Relaxed structures from a DFT study of cleavage through a sheet of Mg on Al sites in the (111) plane of Al (Fm-3m); 3.63 Mg per nm² or 1 per 4 primitive cells of the plane, neutral cell, cut between atomic planes 2.30 Å apart

They can include metastable forms, forms that only their symmetry keeps from distorting, and reference structures, such as a clean host or a free molecule. Many lattices were held, and may come from another functional. Learned potentials proposed many of the starting structures, and made any amorphous part.

A slab (27 Al and 1 Mg atoms), relaxed in r2SCAN with the first 4 atoms held:
28
Lattice="5.6401 0 0 2.82 4.8844 0 0 0 26.3" pbc="T T F"
Al 1.408 0.814 13.158
Al 4.228 0.814 13.158
Al 2.818 3.257 13.158
Al 5.638 3.257 13.158
Al 1.408 0.814 6.208
Al 4.228 0.815 6.194
Al 2.818 3.256 6.194
Al 5.637 3.256 6.194
Al 2.818 1.629 8.53
Al 5.637 1.629 8.53
Al 4.228 4.07 8.53
Al 7.048 4.071 8.527
Al 2.816 0.001 10.84
Al 5.639 0.001 10.84
Al 4.228 2.442 10.841
Al 7.048 2.441 10.84
Al 2.815 1.627 15.48
Al 5.64 1.627 15.48
Al 4.228 4.074 15.48
Al 7.048 4.071 15.504
Al 0.008 0.006 17.789
Al 2.808 0.006 17.789
Al 1.408 2.431 17.789
Al 4.228 2.442 17.78
Al 4.228 0.823 20.097
Al 2.825 3.252 20.097
Al 5.63 3.252 20.097
Mg 1.408 0.814 20.427

A periodic cell of the crystal with a sheet of the guest (Al27Mg), relaxed in r2SCAN with its height free:
{"group": "R-3m", "cell": {"a": 5.64, "c": 48.678}, "sites": [["Al", "6c", 0, 0, 0.1431], ["Al", "6c", 0, 0, 0.2855], ["Al", "6c", 0, 0, 0.429], ["Al", "9e", 0, 0.5, 0], ["Al", "18h", 0.0002, 0.5001, 0.143], ["Al", "18h", 0.0005, 0.5002, 0.429], ["Al", "18h", 0.0021, 0.5011, 0.2849], ["Mg", "3a", 0, 0, 0]]}
